Relaxed structures: Pm-3m KMgH3(110) on P63/mmc CaIn2P2(10-10)

3 cells of KMgH3(110) on 1 of CaIn2P2(10-10), with [001] along [1-210]; the film is strained by +3.3% and +1.6% in the plane and −0.3% along its normal. The learned potential PET-MAD placed the film on the substrate, for up to three pairs of terminations. DFT then relaxed up to 6 Å on each side of the interface, with the rest of the substrate held and the rest of the film rigid, and the same atoms of each slab alone.

The interface (14 Ca, 63 H, 28 In, 21 K, 21 Mg and 28 P atoms), relaxed in r2SCAN+rVV10:
175
Lattice="4.0356 0 0 0 17.422 0 0 0 60.48" pbc="T T F"
In 4.032 11.68 7.709
In 0 14.463 7.694
P 2.015 10.34 8.397
P 2.017 15.808 8.385
Ca 4.033 0.169 9.729
Ca 4.033 8.543 9.73
P 2.014 1.776 10.757
P 2.016 6.936 10.752
In 2.015 11.673 10.779
In 2.017 14.475 10.772
In 4.032 2.977 11.846
In 4.035 5.742 11.843
P 4.033 10.515 11.924
P 4.034 15.623 11.923
Ca 2.016 0.076 13.089
Ca 2.015 8.633 13.087
P 0 1.789 14.265
P 0 6.922 14.265
In 0 11.677 14.265
In 0 14.456 14.265
In 2.018 2.966 15.43
In 2.018 5.745 15.43
P 2.018 10.5 15.43
P 2.018 15.633 15.43
Ca 0 0 16.595
Ca 0 8.711 16.595
P 2.018 1.789 17.76
P 2.018 6.922 17.76
In 2.018 11.677 17.76
In 2.018 14.456 17.76
In 0 2.966 18.925
In 0 5.745 18.925
P 0 10.5 18.925
P 0 15.633 18.925
Ca 2.018 0 20.09
Ca 2.018 8.711 20.09
P 0 1.789 21.255
P 0 6.922 21.255
In 0 11.677 21.255
In 0 14.456 21.255
In 2.018 2.966 22.42
In 2.018 5.745 22.42
P 2.018 10.5 22.42
P 2.018 15.633 22.42
Ca 0 0 23.585
Ca 0 8.711 23.585
P 2.018 1.789 24.75
P 2.018 6.922 24.75
In 2.018 11.677 24.75
In 2.018 14.456 24.75
In 0 2.966 25.915
In 0 5.745 25.915
P 0 10.5 25.915
P 0 15.633 25.915
Ca 2.018 8.774 27.175
Ca 2.018 17.356 27.151
P 0 1.742 28.221
P 0 6.923 28.214
In 0.001 11.68 28.295
In 0.001 14.495 28.322
In 2.018 2.895 29.344
In 2.018 5.72 29.311
P 2.018 10.621 29.459
P 2.018 15.577 29.478
Ca 0.001 9.158 30.821
Ca 0.001 17.061 30.804
P 2.019 7.171 31.489
P 2.019 1.632 31.683
In 0.001 3.124 32.194
In 0.001 5.904 32.325
H 0.002 15.8 33.114
H 0.002 9.684 33.172
H 0.002 3.004 34.084
K 2.021 13.856 34.222
K 2.02 7.849 34.635
Mg 0.002 10.629 34.76
H 2.02 10.834 34.799
Mg 0.003 16.536 34.816
H 2.02 16.636 34.921
K 2.02 1.969 34.959
Mg 0.002 4.763 34.994
H 2.02 4.825 34.96
H 0.002 12.291 35.853
H 0.003 15.04 36.028
H 0.003 0.594 36.139
H 0.003 9.271 36.14
H 0.003 6.393 36.194
H 0.003 3.485 36.451
Mg 0.003 13.616 37.415
H 2.021 13.616 37.449
K 2.021 10.732 37.527
Mg 0.003 7.809 37.555
H 2.021 7.837 37.565
K 2.021 16.51 37.58
H 2.021 1.948 37.669
Mg 0.003 1.998 37.669
K 2.021 4.931 37.652
H 0.003 12.145 38.868
H 0.003 15.061 38.906
H 0.003 0.512 38.978
H 0.003 6.354 38.984
H 0.003 9.268 38.954
H 0.003 3.411 39.066
K 2.021 1.988 40.369
Mg 0.003 4.892 40.369
H 2.021 4.892 40.369
K 2.021 7.796 40.369
Mg 0.003 10.699 40.369
H 2.021 10.699 40.369
K 2.021 13.603 40.369
Mg 0.003 16.507 40.369
H 2.021 16.507 40.369
H 0.003 0.536 41.77
H 0.003 3.44 41.77
H 0.003 6.344 41.77
H 0.003 9.247 41.77
H 0.003 12.151 41.77
H 0.003 15.055 41.77
Mg 0.003 1.988 43.17
H 2.021 1.988 43.17
K 2.021 4.892 43.17
Mg 0.003 7.796 43.17
H 2.021 7.796 43.17
K 2.021 10.699 43.17
Mg 0.003 13.603 43.17
H 2.021 13.603 43.17
K 2.021 16.507 43.17
H 0.003 0.536 44.571
H 0.003 3.44 44.571
H 0.003 6.344 44.571
H 0.003 9.247 44.571
H 0.003 12.151 44.571
H 0.003 15.055 44.571
K 2.021 1.988 45.972
Mg 0.003 4.892 45.972
H 2.021 4.892 45.972
K 2.021 7.796 45.972
Mg 0.003 10.699 45.972
H 2.021 10.699 45.972
K 2.021 13.603 45.972
Mg 0.003 16.507 45.972
H 2.021 16.507 45.972
H 0.003 0.536 47.372
H 0.003 3.44 47.372
H 0.003 6.344 47.372
H 0.003 9.247 47.372
H 0.003 12.151 47.372
H 0.003 15.055 47.372
K 2.019 4.924 48.74
K 2.019 10.732 48.74
K 2.019 16.539 48.74
Mg 0.003 2.001 48.794
H 2.019 1.981 48.771
Mg 0.003 7.808 48.794
H 2.019 7.788 48.771
Mg 0.003 13.615 48.794
H 2.019 13.596 48.771
H 0 3.494 50.035
H 0 9.302 50.035
H 0 15.109 50.035
H 4.035 0.631 50.291
H 4.035 6.439 50.291
H 4.035 12.246 50.291
Mg 0.001 4.774 51.444
Mg 0.001 10.581 51.444
Mg 0.001 16.389 51.444
H 2.015 5.065 51.45
H 2.015 10.872 51.45
H 2.015 16.68 51.45
K 2.018 2.089 51.798
K 2.018 7.896 51.798
K 2.018 13.703 51.798
H 0 3.561 52.796
H 0 9.368 52.796
H 0 15.175 52.796

The strained slab of Pm-3m KMgH3(110) alone (63 H, 21 K and 21 Mg atoms), relaxed in r2SCAN+rVV10:
105
Lattice="4.0356 0 0 0 17.422 0 0 0 33.6" pbc="T T F"
H 0.005 3.519 7.197
H 0.004 9.327 7.195
H 0.004 15.135 7.196
K 2.022 2.092 8.176
K 2.022 7.899 8.174
K 2.022 13.707 8.177
Mg 0.005 4.758 8.531
H 2.023 5.042 8.495
Mg 0.005 10.566 8.53
H 2.023 10.85 8.494
Mg 0.005 16.374 8.53
H 2.023 16.657 8.495
H 0.005 0.631 9.641
H 0.005 6.438 9.64
H 0.005 12.245 9.641
H 0.005 3.494 9.948
H 0.006 9.301 9.947
H 0.005 15.108 9.948
Mg 0.006 1.989 11.176
H 2.024 1.975 11.182
K 2.023 4.912 11.232
Mg 0.006 7.797 11.176
H 2.024 7.782 11.182
K 2.024 10.719 11.231
Mg 0.006 13.604 11.176
H 2.024 13.59 11.182
K 2.023 16.527 11.232
H 0.006 0.509 12.558
H 0.006 3.413 12.623
H 0.006 6.316 12.557
H 0.006 9.221 12.623
H 0.006 12.124 12.558
H 0.006 15.028 12.623
K 2.025 1.969 13.992
Mg 0.007 4.873 13.992
H 2.025 4.873 13.992
K 2.025 7.776 13.992
Mg 0.007 10.68 13.992
H 2.025 10.68 13.992
K 2.025 13.584 13.992
Mg 0.007 16.487 13.992
H 2.025 16.487 13.992
H 0.007 0.517 15.392
H 0.007 3.421 15.392
H 0.007 6.324 15.392
H 0.007 9.228 15.392
H 0.007 12.132 15.392
H 0.007 15.036 15.392
Mg 0.007 1.969 16.793
H 2.025 1.969 16.793
K 2.025 4.873 16.793
Mg 0.007 7.776 16.793
H 2.025 7.776 16.793
K 2.025 10.68 16.793
Mg 0.007 13.584 16.793
H 2.025 13.584 16.793
K 2.025 16.487 16.793
H 0.007 0.517 18.193
H 0.007 3.421 18.193
H 0.007 6.324 18.193
H 0.007 9.228 18.193
H 0.007 12.132 18.193
H 0.007 15.036 18.193
K 2.025 1.969 19.594
Mg 0.007 4.873 19.594
H 2.025 4.873 19.594
K 2.025 7.776 19.594
Mg 0.007 10.68 19.594
H 2.025 10.68 19.594
K 2.025 13.584 19.594
Mg 0.007 16.487 19.594
H 2.025 16.487 19.594
H 0.007 0.517 20.995
H 0.007 3.421 20.995
H 0.007 6.324 20.995
H 0.007 9.228 20.995
H 0.007 12.132 20.995
H 0.007 15.036 20.995
Mg 0.007 1.981 22.416
H 2.023 1.962 22.393
K 2.024 4.905 22.363
Mg 0.007 7.789 22.416
H 2.023 7.769 22.393
K 2.024 10.712 22.363
Mg 0.007 13.596 22.416
H 2.023 13.576 22.393
K 2.024 16.52 22.363
H 0.005 3.475 23.658
H 0.005 9.282 23.658
H 0.005 15.089 23.658
H 0.004 0.612 23.914
H 0.004 6.419 23.914
H 0.004 12.227 23.914
Mg 0.006 4.755 25.066
H 2.019 5.046 25.073
Mg 0.006 10.562 25.066
H 2.019 10.853 25.073
Mg 0.006 16.369 25.066
H 2.019 16.66 25.073
K 2.022 2.069 25.42
K 2.022 7.877 25.42
K 2.022 13.684 25.42
H 0.005 3.541 26.418
H 0.005 9.349 26.418
H 0.005 15.156 26.418
